Relaxed structures from a DFT study of an O vacancy holding one H in amorphous In-Si oxide (In:Si = 5:1)

They can include metastable forms and reference structures, such as a clean host or a free molecule. Learned potentials proposed many of the starting structures, and made any amorphous part.

A periodic cell (HIn50O94Si10, charge -1), relaxed in r2SCAN:
155
Lattice="12.6906 0 0 0 12.6906 0 0 0 12.6906" pbc="T T T"
O 8.992 6.822 0.196
In 7.682 3.704 0.311
O 11.728 10.659 0.256
In 3.492 12.048 0.272
In 10.665 8.281 0.52
O 9.104 9.563 0.513
O 3.341 1.451 0.728
O 9.857 3.454 0.717
In 1.754 2.948 0.752
O 11.769 6.515 0.819
Si 4.352 7.016 0.922
In 7.578 8.167 1.061
O 0.472 4.437 1.276
Si 2.412 9.353 1.276
In 12.359 12.493 1.322
O 10.193 12.684 1.267
In 1.175 6.407 1.438
O 3.776 8.5 1.361
O 5.862 6.899 1.55
O 6.479 10.037 1.558
O 3.323 5.993 1.675
O 0.547 1.599 1.908
In 11.151 4.626 1.915
O 2.59 10.846 1.861
O 1.156 8.571 1.981
O 7.063 4.173 2.238
O 4.725 12.347 2.254
O 7.966 0.943 2.554
In 4.188 1.74 2.601
O 10.627 8.561 2.643
Si 9.36 0.069 2.662
O 2.813 3.408 2.714
O 8.365 7.168 2.763
In 6.645 11.603 3.019
O 0.018 11.448 3.072
In 12.358 9.474 3.262
O 8.828 11.342 3.312
In 6.71 6.023 3.396
O 10.689 6.069 3.484
Si 9.791 7.433 3.5
In 7.395 2.669 3.724
In 3.269 5.276 3.684
O 1.373 6.197 3.721
H 4.659 9.791 3.744
In 3.27 11.574 3.72
O 10.391 0.533 3.845
In 1.176 2.481 3.763
O 12.079 3.757 3.79
O 2.764 0.969 4.089
O 5.488 1.947 4.141
O 9.209 3.585 4.14
O 5.17 4.993 4.331
O 3.68 7.641 4.402
O 6.349 8.04 4.582
In 10.777 2.337 4.71
Si 4.878 8.678 4.745
O 1.902 10.313 4.807
In 12.388 5.635 4.918
O 12.451 8.19 4.893
O 9.441 8.053 4.953
In 0.214 11.844 5.108
O 12.677 1.26 5.163
In 1.822 7.975 5.246
O 11.148 10.685 5.419
In 9.378 11.777 5.436
O 7.53 5.902 5.541
O 1.747 3.632 5.577
O 4.074 11.974 5.672
O 8.559 1.019 5.804
In 4.191 1.478 5.832
In 6.141 11.487 5.784
In 9.106 4.596 6.031
O 7.209 3.223 6.06
O 4.81 9.387 6.221
O 10.888 5.794 6.319
In 10.932 8.727 6.296
In 5.784 5.017 6.41
In 7.704 7.941 6.373
O 0.985 6.475 6.598
O 7.932 10.716 6.566
O 10.636 3.027 6.674
O 6.101 0.806 6.758
Si 7.442 1.742 6.756
O 3.96 6.024 6.759
In 0.813 2.1 6.891
In 2.803 10.753 6.883
O 4.534 3.286 6.975
O 0.91 11.68 7.055
O 2.386 8.721 7.187
O 2.691 1.337 7.33
In 2.25 4.922 7.266
O 9.328 8.445 7.62
O 10.079 12.22 7.743
O 6.328 7.27 7.869
In 4.229 7.778 7.86
O 0.449 3.918 8.048
O 9.04 4.941 8.149
O 11.915 9.33 8.101
In 10.213 1.618 8.166
O 8.106 2.036 8.239
In 11.152 4.918 8.249
O 12.302 1.144 8.362
In 0.847 7.835 8.437
In 11.997 11.518 8.364
Si 4.647 3.503 8.596
O 3.797 11.432 8.583
O 5.97 4.451 8.714
In 8.419 11.176 8.712
O 3.219 4.146 9.05
O 6.87 9.887 9.045
In 3.339 0.655 9.153
O 11.878 6.679 9.179
O 2.573 6.752 9.294
O 4.836 2.195 9.538
In 7.872 3.941 9.465
In 10.351 8.419 9.474
O 6.876 12.436 9.582
O 10.771 3.036 9.684
O 4.611 8.74 9.736
In 0.192 2.778 9.822
In 6.69 8.056 9.879
O 1.411 9.221 9.899
In 5.312 10.988 9.917
O 9.872 10.414 10.078
O 1.675 1.286 10.311
O 8.627 7.342 10.278
O 0.014 11.802 10.325
In 2.573 5.256 10.839
In 2.962 8.233 10.942
O 0.614 4.411 10.961
O 4.142 0.171 11.067
O 8.28 2.735 11.098
O 10.252 5.393 11.056
Si 0.655 0.342 11.182
O 9.525 0.401 11.202
In 7.413 0.773 11.257
In 12.196 6.172 11.345
O 11.545 8.307 11.299
O 7.572 5.204 11.376
Si 8.896 6.175 11.408
In 0.259 9.951 11.42
O 12.284 1.472 11.717
In 4.457 2.179 11.707
In 10.294 2.303 11.677
O 6.714 8.903 11.924
O 1.499 6.788 11.997
O 4.246 6.841 12.001
O 3.183 3.74 12.077
O 4.889 10.668 12.088
In 9.688 11.234 12.147
O 7.394 11.589 12.313
O 2.15 9.62 12.391
O 1.331 12.337 12.477
O 6.293 2.064 12.622
Si 6.388 10.352 12.644

A periodic cell (HIn50O94Si10, charge -1), relaxed in HSE06:
155
Lattice="12.6906 0 0 0 12.6906 0 0 0 12.6906" pbc="T T T"
O 8.948 6.823 0.161
O 11.752 10.662 0.25
In 7.699 3.741 0.285
In 3.478 12.071 0.28
In 10.625 8.218 0.486
O 9.114 9.543 0.552
O 3.393 1.461 0.744
O 9.873 3.476 0.691
In 1.787 2.94 0.781
O 11.772 6.489 0.771
Si 4.363 7.013 0.902
In 7.574 8.171 1.085
Si 2.453 9.351 1.241
O 0.502 4.429 1.277
O 3.814 8.502 1.344
In 12.366 12.472 1.327
O 10.209 12.623 1.313
In 1.169 6.398 1.402
O 5.867 6.879 1.538
O 6.487 10.041 1.583
O 3.316 6.007 1.656
O 2.607 10.838 1.847
O 0.61 1.55 1.893
In 11.178 4.615 1.894
O 1.202 8.55 1.936
O 7.096 4.151 2.225
O 4.727 12.347 2.294
O 7.97 0.879 2.567
In 4.204 1.745 2.623
O 10.664 8.491 2.61
Si 9.364 0.011 2.691
O 2.814 3.409 2.749
O 8.398 7.13 2.759
In 12.389 9.439 3.131
O 12.663 11.419 3.083
In 6.647 11.577 3.061
In 6.733 5.99 3.374
O 8.828 11.305 3.369
O 10.74 6.013 3.466
Si 9.843 7.366 3.489
In 7.419 2.627 3.695
O 12.066 3.654 3.705
In 3.259 5.32 3.651
O 1.358 6.211 3.719
H 4.709 9.748 3.718
In 3.299 11.589 3.725
In 1.184 2.436 3.753
O 10.382 0.499 3.865
O 2.805 0.993 4.11
O 5.508 1.969 4.14
O 9.207 3.529 4.146
O 5.149 5.022 4.296
O 3.667 7.648 4.438
O 6.356 7.979 4.595
In 10.786 2.292 4.684
Si 4.901 8.655 4.738
O 1.956 10.384 4.81
O 9.499 7.999 4.939
O 12.494 8.417 4.903
In 12.534 5.379 4.978
O 0.031 1.235 5.15
In 0.223 11.809 5.114
In 1.8 8.003 5.242
O 7.541 5.831 5.532
In 9.332 11.812 5.479
O 1.5 3.81 5.571
O 11.116 10.829 5.616
O 4.097 11.974 5.693
O 8.553 1.037 5.8
In 4.223 1.447 5.845
In 6.143 11.45 5.819
In 9.135 4.531 6.016
O 7.198 3.214 6.055
O 4.848 9.39 6.2
O 10.953 5.647 6.262
In 10.937 8.821 6.269
In 5.764 4.952 6.352
In 7.761 7.811 6.36
O 10.679 2.953 6.638
O 0.967 6.541 6.596
O 7.928 10.819 6.669
O 6.11 0.801 6.765
Si 7.44 1.745 6.756
O 3.996 6.011 6.808
In 0.761 2.175 6.874
In 2.809 10.768 6.888
O 4.515 3.271 6.953
O 0.922 11.661 7.06
O 2.415 8.737 7.18
O 2.647 1.398 7.285
In 2.22 5.053 7.385
O 9.364 8.393 7.572
In 4.291 7.816 7.796
O 6.377 7.345 7.876
O 10.059 12.27 7.898
O 0.438 3.962 8.089
O 9.065 4.889 8.123
O 11.889 9.368 8.12
In 10.219 1.644 8.175
O 8.114 2.05 8.225
O 12.32 1.177 8.348
In 11.155 4.961 8.25
In 11.997 11.557 8.33
In 0.823 7.887 8.416
Si 4.638 3.494 8.572
O 3.779 11.477 8.592
O 5.976 4.41 8.686
In 8.371 11.259 8.795
O 3.227 4.146 9.049
In 3.26 0.691 9.115
O 6.787 10.002 9.134
O 11.855 6.721 9.155
O 2.444 6.672 9.259
In 7.871 3.925 9.446
O 4.784 2.182 9.513
In 10.323 8.451 9.458
O 10.767 3.03 9.697
O 4.574 8.661 9.706
O 6.867 12.535 9.658
In 0.172 2.778 9.825
In 6.663 8.141 9.882
O 1.406 9.201 9.907
In 5.277 11.14 9.973
O 9.763 10.381 10.134
O 1.641 1.289 10.307
O 8.582 7.377 10.254
O 0.005 11.794 10.312
In 2.522 5.22 10.835
In 2.941 8.181 10.904
O 4.08 0.181 11.05
O 0.566 4.414 10.957
O 10.232 5.451 11.003
O 8.298 2.748 11.095
Si 0.634 0.332 11.176
O 9.523 0.4 11.304
In 7.447 0.792 11.348
O 7.568 5.199 11.339
In 12.183 6.194 11.299
O 11.53 8.325 11.29
Si 8.864 6.2 11.361
In 0.266 9.949 11.417
O 12.266 1.454 11.715
In 4.459 2.172 11.682
In 10.298 2.303 11.677
O 3.149 3.7 12.048
O 1.491 6.773 11.975
O 4.234 6.825 11.991
O 6.693 8.913 11.96
O 4.908 10.73 12.115
In 9.688 11.207 12.18
O 2.175 9.602 12.362
O 7.409 11.586 12.351
O 1.331 12.337 12.463
O 6.288 2.114 12.599
Si 6.393 10.363 12.672

A periodic cell (In50O95Si10), relaxed in r2SCAN:
155
Lattice="12.6906 0 0 0 12.6906 0 0 0 12.6906" pbc="T T T"
O 9.042 6.738 0.045
O 6.063 2.214 0.22
In 3.36 11.975 0.281
In 7.721 3.809 0.385
O 11.779 10.519 0.371
O 7.275 11.6 0.357
In 10.694 8.193 0.527
O 3.319 1.351 0.723
O 9.905 3.492 0.676
O 9.094 9.436 0.714
In 1.791 2.892 0.772
O 11.797 6.431 0.775
Si 4.388 6.923 0.873
In 7.611 7.954 0.94
O 0.54 4.387 1.316
O 3.832 8.407 1.319
Si 2.501 9.296 1.274
O 10.185 12.558 1.319
In 1.207 6.35 1.403
O 5.909 6.737 1.445
In 12.366 12.427 1.382
O 6.336 9.546 1.452
O 3.348 5.912 1.629
O 0.588 1.516 1.911
In 11.211 4.562 1.929
O 1.239 8.482 1.931
O 2.611 10.777 1.916
O 4.81 12.323 2.223
O 8.147 1.332 2.252
O 7.128 4.263 2.289
In 4.317 1.71 2.543
Si 9.223 0.182 2.602
O 10.747 8.452 2.641
O 2.87 3.334 2.727
O 8.473 7.073 2.721
In 6.468 11.181 2.728
O 12.552 11.383 3.142
In 12.491 9.382 3.156
O 8.388 11.584 3.266
In 6.741 6.055 3.447
O 10.807 5.984 3.519
Si 9.891 7.335 3.495
In 3.291 5.236 3.641
In 7.406 2.723 3.712
O 12.091 3.603 3.731
In 1.237 2.365 3.761
O 1.406 6.178 3.752
O 5.035 10.12 3.847
In 3.401 11.524 3.773
O 10.225 0.426 3.865
O 2.895 0.938 4.084
O 5.584 1.857 4.14
O 9.23 3.535 4.205
O 5.178 4.953 4.315
O 3.698 7.822 4.342
O 6.346 7.933 4.552
In 10.778 2.221 4.666
Si 4.966 8.759 4.741
O 1.922 10.409 4.825
O 9.532 8 4.929
In 12.517 5.353 5.007
O 12.537 8.428 4.98
O 0.011 1.178 5.119
In 0.171 11.759 5.156
In 1.858 7.922 5.254
In 9.132 11.676 5.393
O 1.51 3.751 5.57
O 7.552 5.854 5.584
O 4.219 11.922 5.749
In 4.257 1.368 5.835
O 11.003 10.886 5.777
O 7.589 10.385 5.877
O 8.601 0.915 5.978
O 7.218 3.124 6.13
In 9.156 4.56 6.057
In 7.737 8.06 6.24
O 10.956 5.692 6.342
In 10.944 8.795 6.314
O 4.838 9.285 6.313
In 5.804 4.916 6.384
O 10.756 2.925 6.618
O 1.012 6.477 6.622
Si 7.439 1.659 6.848
O 4.015 5.987 6.771
In 2.753 10.746 6.843
O 6.121 0.705 6.921
In 0.669 2.152 6.872
In 5.919 11.178 6.853
O 4.499 3.215 6.951
O 0.901 11.65 7.114
O 2.588 1.364 7.243
O 2.408 8.719 7.194
In 2.252 4.931 7.302
O 9.331 8.46 7.603
O 6.408 7.475 7.845
In 4.27 7.752 7.874
In 10.196 1.627 8.124
O 0.402 3.933 8.115
O 9.064 4.725 8.18
O 11.901 9.367 8.181
O 9.922 12.227 8.153
O 12.267 1.111 8.347
In 11.133 4.995 8.345
In 11.924 11.541 8.324
O 8.07 1.912 8.36
In 0.892 7.89 8.449
O 4.022 11.53 8.377
Si 4.619 3.433 8.578
O 5.976 4.324 8.709
O 6.824 10.45 8.719
O 3.219 4.138 9.038
In 3.161 0.639 9.063
O 11.953 6.744 9.168
O 2.666 6.783 9.299
O 4.713 2.102 9.513
In 7.849 3.77 9.535
In 10.361 8.469 9.473
In 8.441 11.703 9.511
In 6.89 8.468 9.606
O 4.697 8.908 9.714
O 10.69 2.9 9.778
In 0.116 2.766 9.862
O 1.499 9.263 9.916
In 5.14 11.088 10.084
O 8.613 7.373 10.165
O 1.541 1.231 10.318
O 9.634 10.254 10.399
O 12.565 11.736 10.35
O 6.697 12.484 10.354
In 2.604 5.239 10.845
O 10.296 5.441 10.813
In 3.052 8.239 10.924
O 3.877 0.041 11
O 0.621 4.403 10.967
Si 0.537 0.272 11.193
Si 8.915 6.159 11.221
O 8.172 2.614 11.315
O 7.64 5.133 11.277
In 12.231 6.178 11.313
O 11.569 8.307 11.307
O 9.328 0.205 11.377
In 0.306 9.916 11.452
O 6.917 9.156 11.648
In 4.399 2.061 11.661
In 10.215 2.171 11.727
O 12.173 1.367 11.791
O 4.268 6.781 11.948
In 7.332 0.762 12.049
O 3.156 3.651 12.034
O 1.536 6.788 11.973
O 4.874 10.666 12.192
O 2.239 9.631 12.396
In 9.744 11.09 12.402
O 1.236 12.244 12.471
Si 6.368 10.274 12.683

A periodic cell (HIn50O94Si10, charge +1), relaxed in r2SCAN:
155
Lattice="12.6906 0 0 0 12.6906 0 0 0 12.6906" pbc="T T T"
O 8.967 6.742 0.076
Si 6.263 10.352 0.127
O 6.054 2.27 0.219
In 7.693 3.879 0.328
O 11.696 10.611 0.28
In 3.316 12.044 0.283
O 7.244 11.669 0.389
In 10.628 8.186 0.495
O 3.312 1.422 0.683
In 1.782 2.933 0.707
O 9.848 3.466 0.674
O 11.773 6.466 0.736
O 9.078 9.477 0.677
Si 4.383 6.949 0.855
In 7.551 8.071 0.989
O 10.174 0.034 1.182
O 0.49 4.411 1.172
O 3.827 8.439 1.284
Si 2.487 9.32 1.291
In 12.331 12.472 1.314
In 1.178 6.371 1.377
O 5.899 6.772 1.44
O 3.331 5.933 1.575
O 6.277 9.733 1.64
O 0.609 1.526 1.857
In 11.179 4.583 1.863
O 1.232 8.497 1.937
O 2.613 10.79 1.944
O 4.722 12.341 2.221
O 7.132 4.215 2.272
O 7.969 0.992 2.418
In 4.284 1.762 2.509
Si 9.323 0.073 2.571
O 10.729 8.451 2.603
O 2.839 3.376 2.679
O 8.44 7.127 2.721
In 6.66 11.563 2.708
In 12.453 9.385 3.134
O 8.749 11.324 3.13
O 12.557 11.383 3.058
In 6.775 6.02 3.396
O 10.758 5.977 3.477
Si 9.873 7.352 3.48
O 12.094 3.63 3.638
In 3.276 5.277 3.57
In 1.227 2.389 3.697
In 7.408 2.647 3.692
O 1.358 6.167 3.659
In 3.352 11.597 3.745
O 10.32 0.435 3.792
O 2.868 0.974 4.082
O 5.52 1.934 4.117
O 9.225 3.496 4.129
O 5.163 4.982 4.278
O 3.637 7.695 4.286
H 6.265 11.509 4.43
In 10.81 2.23 4.561
O 6.299 7.804 4.633
O 1.919 10.377 4.774
In 12.516 5.377 4.913
O 9.56 8.006 4.922
O 12.517 8.37 4.938
O 0.021 1.19 5.037
In 0.161 11.779 5.068
In 1.833 7.995 5.235
Si 4.86 7.86 5.344
In 9.157 11.569 5.27
O 1.455 3.748 5.51
O 7.647 5.817 5.576
O 11.05 10.873 5.744
O 4.191 11.852 5.675
In 4.24 1.379 5.802
O 8.497 0.774 5.871
In 9.238 4.512 5.996
O 7.791 10.22 6.023
O 7.233 3.057 6.066
In 5.921 4.856 6.293
O 11.019 5.662 6.304
In 7.817 8.017 6.307
In 10.986 8.796 6.309
O 4.814 9.224 6.278
O 10.746 2.861 6.527
O 4.581 6.609 6.459
O 1.151 6.456 6.589
In 5.996 11.1 6.608
Si 7.414 1.58 6.775
In 0.608 2.11 6.816
In 2.729 10.761 6.828
O 6.034 0.713 6.877
O 4.389 3.432 6.856
O 0.912 11.761 7.016
O 2.6 1.515 7.204
In 2.133 4.79 7.246
O 2.424 8.746 7.186
O 9.484 8.248 7.604
O 6.553 7.761 8.049
In 10.206 1.656 8.106
O 0.341 3.905 8.065
O 9.113 4.658 8.126
In 4.413 7.935 8.146
O 9.952 12.259 8.147
O 11.934 9.43 8.188
O 12.268 1.135 8.338
O 8.06 1.833 8.29
In 11.138 5.093 8.341
In 11.953 11.589 8.253
O 3.843 11.593 8.392
Si 4.612 3.551 8.5
In 0.97 7.948 8.476
O 6.034 4.342 8.58
O 6.716 10.679 8.621
O 3.278 4.39 8.939
In 3.093 0.718 9.028
O 12.036 6.79 9.153
O 2.824 6.95 9.329
O 4.626 2.229 9.436
In 8.34 11.906 9.388
In 7.883 3.756 9.494
In 10.382 8.515 9.463
In 7.15 8.821 9.738
O 10.657 2.897 9.79
In 0.078 2.824 9.865
O 4.747 9.109 9.873
O 1.517 9.331 9.939
In 5.08 11.243 10.043
O 8.662 7.416 10.204
O 1.497 1.29 10.294
O 9.156 10.156 10.281
O 12.518 11.779 10.31
O 6.621 12.627 10.346
O 0.674 4.507 10.845
O 10.316 5.489 10.817
In 2.663 5.364 10.852
O 3.837 0.146 10.975
In 3.091 8.375 10.996
Si 0.506 0.306 11.154
O 7.661 5.133 11.219
Si 8.918 6.191 11.232
O 9.285 0.19 11.28
O 8.156 2.616 11.284
In 12.251 6.231 11.294
O 11.528 8.388 11.283
In 0.295 9.978 11.445
In 4.408 2.118 11.618
In 10.187 2.139 11.733
O 12.157 1.397 11.784
O 6.801 9.164 11.847
O 4.26 6.805 11.93
In 7.303 0.801 12.048
O 3.156 3.703 11.963
O 1.53 6.871 11.962
O 4.831 10.791 12.222
In 9.661 11.094 12.299
O 2.202 9.701 12.43
O 1.219 12.264 12.419

A periodic cell (HIn50O94Si10, charge +1), relaxed in HSE06:
155
Lattice="12.6906 0 0 0 12.6906 0 0 0 12.6906" pbc="T T T"
O 8.927 6.754 0.052
Si 6.234 10.373 0.112
O 6.1 2.303 0.16
O 11.698 10.669 0.248
In 7.721 3.863 0.311
In 3.349 12.094 0.32
O 7.172 11.708 0.401
In 10.587 8.138 0.466
O 9.078 9.473 0.645
O 3.37 1.472 0.733
O 9.862 3.45 0.673
O 11.771 6.458 0.709
In 1.826 2.958 0.762
Si 4.375 6.964 0.854
In 7.532 8.093 0.979
O 0.501 4.419 1.148
O 10.167 0.057 1.184
O 3.822 8.441 1.311
Si 2.487 9.326 1.299
In 12.331 12.514 1.297
In 1.172 6.382 1.357
O 5.892 6.786 1.433
O 3.325 5.941 1.568
O 6.268 9.742 1.618
In 11.198 4.571 1.829
O 0.677 1.519 1.881
O 2.641 10.791 1.947
O 1.234 8.502 1.952
O 7.157 4.219 2.256
O 4.707 12.355 2.266
O 7.959 1.002 2.426
Si 9.313 0.091 2.562
In 4.26 1.764 2.591
O 10.721 8.435 2.567
O 2.836 3.392 2.732
O 8.432 7.131 2.704
In 6.653 11.57 2.679
O 12.555 11.385 3.03
In 12.423 9.393 3.091
O 8.735 11.339 3.104
In 6.778 6.016 3.374
O 10.761 5.968 3.422
Si 9.873 7.337 3.454
O 12.091 3.608 3.613
In 3.279 5.318 3.561
O 1.348 6.152 3.641
In 1.231 2.383 3.722
In 7.41 2.654 3.672
O 10.303 0.444 3.787
In 3.353 11.6 3.772
O 2.887 0.977 4.142
O 5.532 1.957 4.147
O 9.219 3.468 4.147
O 5.162 5.006 4.265
O 3.621 7.652 4.332
H 6.266 11.481 4.404
In 10.817 2.223 4.557
O 6.298 7.763 4.643
O 1.929 10.421 4.793
In 12.516 5.352 4.862
O 9.579 7.981 4.9
O 12.53 8.438 4.919
O 0.029 1.181 5.034
In 0.132 11.768 5.045
In 9.133 11.551 5.224
In 1.824 8.032 5.253
Si 4.866 7.82 5.365
O 1.426 3.742 5.533
O 7.656 5.786 5.597
O 11.015 10.869 5.682
O 4.207 11.829 5.716
O 8.489 0.718 5.895
In 4.263 1.36 5.853
In 9.223 4.453 6.013
O 7.811 10.181 6
O 7.257 3.033 6.078
O 11.018 5.598 6.234
In 5.923 4.828 6.268
In 7.837 7.978 6.307
In 10.983 8.833 6.28
O 4.826 9.188 6.282
O 10.731 2.804 6.521
O 4.605 6.585 6.489
O 1.144 6.48 6.587
In 6.023 11.049 6.569
Si 7.427 1.555 6.783
In 0.619 2.087 6.815
O 6.045 0.695 6.89
O 4.43 3.401 6.856
In 2.699 10.807 6.859
O 0.862 11.76 6.988
O 2.602 1.517 7.243
O 2.414 8.785 7.185
In 2.084 4.806 7.25
O 9.529 8.187 7.57
In 10.223 1.656 8.137
O 0.308 3.909 8.05
O 9.19 4.594 8.145
O 6.57 7.79 8.052
In 4.432 7.938 8.15
O 11.916 9.454 8.176
O 9.987 12.269 8.211
O 12.296 1.15 8.348
O 8.077 1.821 8.293
In 11.179 5.157 8.261
In 11.975 11.605 8.294
Si 4.623 3.57 8.492
In 0.975 7.978 8.472
O 3.705 11.622 8.487
O 6.056 4.335 8.58
O 6.689 10.692 8.589
O 3.288 4.429 8.89
In 3.067 0.779 9.098
O 12.043 6.816 9.132
O 2.833 6.972 9.328
In 10.375 8.515 9.442
In 8.335 11.884 9.371
O 4.602 2.278 9.464
In 7.902 3.74 9.493
In 7.152 8.845 9.736
In 0.066 2.842 9.85
O 10.683 2.796 9.868
O 4.734 9.129 9.86
O 1.495 9.312 9.957
In 5.051 11.262 10.026
O 8.651 7.415 10.184
O 9.128 10.132 10.245
O 12.588 11.777 10.318
O 6.625 12.588 10.328
O 1.46 1.34 10.368
O 0.669 4.537 10.781
In 2.648 5.377 10.835
O 10.32 5.516 10.816
O 3.866 0.217 11.017
In 3.091 8.387 10.988
Si 0.521 0.295 11.209
O 7.681 5.11 11.203
Si 8.912 6.194 11.21
O 9.255 0.146 11.292
O 8.193 2.597 11.272
In 12.248 6.24 11.271
O 11.507 8.401 11.278
In 0.294 9.968 11.46
In 4.417 2.178 11.648
In 10.19 2.066 11.778
O 6.789 9.198 11.832
O 12.117 1.26 11.925
O 4.246 6.832 11.933
In 7.287 0.799 12.001
O 3.13 3.728 11.961
O 1.517 6.856 11.95
O 4.796 10.799 12.211
In 9.681 11.084 12.294
O 2.18 9.658 12.439
O 1.282 12.255 12.442

A periodic cell (HIn50O94Si10, charge +1), relaxed in r2SCAN:
155
Lattice="12.6906 0 0 0 12.6906 0 0 0 12.6906" pbc="T T T"
In 3.033 11.892 0.024
O 8.843 6.378 0.073
Si 6.328 10.369 0.252
O 11.724 10.477 0.324
O 7.49 11.52 0.314
In 8.013 4.285 0.35
O 5.704 1.926 0.483
O 9.174 9.272 0.528
O 10.025 3.577 0.63
In 10.967 8.407 0.612
O 3.162 1.162 0.67
In 1.773 2.827 0.706
O 11.853 6.539 0.721
Si 4.452 6.837 0.725
O 3.818 8.356 0.773
In 7.639 7.964 0.887
O 0.617 4.453 1.143
O 10.245 12.575 1.189
In 1.289 6.42 1.347
O 5.938 6.766 1.404
In 12.41 12.312 1.395
Si 2.663 9.423 1.45
O 3.397 5.933 1.58
O 6.372 9.628 1.722
O 0.485 1.506 1.834
In 11.325 4.664 1.832
O 2.206 11.072 1.824
O 1.338 8.51 1.925
O 8.108 1.225 2.031
O 7.149 4.336 2.197
In 4.442 1.513 2.309
Si 9.235 0.114 2.441
O 2.908 3.243 2.601
O 8.479 7.174 2.729
O 10.829 8.525 2.729
H 3.55 9.479 2.721
O 4.974 12.06 2.657
O 8.556 11.453 3.084
O 12.256 11.3 3.177
In 12.688 9.331 3.292
In 6.564 10.939 3.322
In 6.772 6.099 3.4
In 7.378 2.687 3.484
In 3.296 5.113 3.495
O 10.795 6.011 3.472
Si 9.914 7.392 3.502
In 1.263 2.326 3.648
O 12.132 3.658 3.591
In 3.207 11.474 3.648
O 1.429 6.133 3.68
O 10.107 0.496 3.77
O 2.856 0.894 3.963
O 5.526 1.966 4.014
O 9.162 3.493 4.079
O 5.179 5.026 4.269
In 10.808 2.272 4.419
O 3.713 7.709 4.395
O 6.365 7.888 4.749
O 1.739 10.31 4.719
In 12.517 5.374 4.931
O 12.652 1.169 4.951
O 9.526 7.995 4.968
O 12.528 8.237 5.05
In 0.075 11.781 5.106
In 9.111 11.746 5.229
In 1.874 7.81 5.288
O 7.19 10.841 5.337
O 1.427 3.668 5.455
Si 4.907 7.884 5.465
In 4.16 1.335 5.641
O 7.622 5.763 5.575
O 4.109 11.78 5.578
O 10.918 10.938 5.862
O 8.487 0.868 6.002
In 9.218 4.436 5.971
O 7.182 3.097 6.095
In 5.858 4.787 6.285
O 10.972 5.658 6.295
In 10.967 8.8 6.325
O 10.726 2.84 6.418
O 4.822 9.222 6.436
In 7.843 7.699 6.452
O 1.181 6.319 6.611
O 4.704 6.62 6.563
O 5.915 0.792 6.84
Si 7.312 1.633 6.803
In 0.501 2.086 6.758
O 4.254 3.432 6.844
In 2.673 10.696 6.771
In 5.765 11.221 6.844
O 0.874 11.713 7.035
O 2.518 1.445 7.064
In 2.139 4.637 7.218
O 2.388 8.701 7.179
O 9.38 8.47 7.624
In 10.099 1.656 7.99
O 0.276 3.859 8.019
O 9.05 4.683 8.078
O 12.123 1.093 8.224
O 6.606 7.812 8.193
O 11.915 9.447 8.183
In 11.796 11.599 8.178
O 9.79 12.277 8.179
In 11.085 5.129 8.346
In 4.454 7.93 8.274
O 3.972 11.543 8.27
O 7.934 1.833 8.353
Si 4.542 3.48 8.5
In 1.014 7.956 8.549
O 5.977 4.232 8.557
O 6.753 10.81 8.69
In 2.997 0.626 8.875
O 3.246 4.364 8.963
O 12.027 6.84 9.097
O 4.503 2.126 9.389
O 2.869 6.989 9.392
In 7.848 3.703 9.48
In 10.401 8.642 9.498
In 8.26 12.124 9.563
O 10.503 2.908 9.704
In 12.675 2.873 9.848
In 7.211 8.947 9.835
O 4.764 9.167 9.985
O 1.602 9.374 9.972
O 1.358 1.207 10.084
In 5.095 11.287 10.137
O 8.758 7.561 10.32
O 9.088 10.253 10.31
O 12.268 11.765 10.252
O 6.52 0.102 10.576
O 10.368 5.518 10.714
O 0.66 4.573 10.759
O 3.623 12.685 10.82
O 7.682 5.18 10.937
In 2.709 5.292 10.873
Si 0.305 0.335 10.985
Si 8.952 6.183 11.124
In 3.133 8.346 11.144
In 12.289 6.301 11.257
O 11.618 8.419 11.251
O 9.251 0.271 11.357
In 0.354 10.055 11.426
O 12.097 1.557 11.587
In 4.348 1.894 11.59
O 8.01 2.707 11.562
In 10.101 2.199 11.702
O 4.352 6.483 11.829
O 3.068 3.49 11.877
O 1.598 6.882 11.94
O 6.728 9.129 11.937
In 9.588 11.082 12.333
O 0.965 12.28 12.265
In 7.301 0.835 12.42
O 4.943 10.994 12.396
O 2.271 9.832 12.488
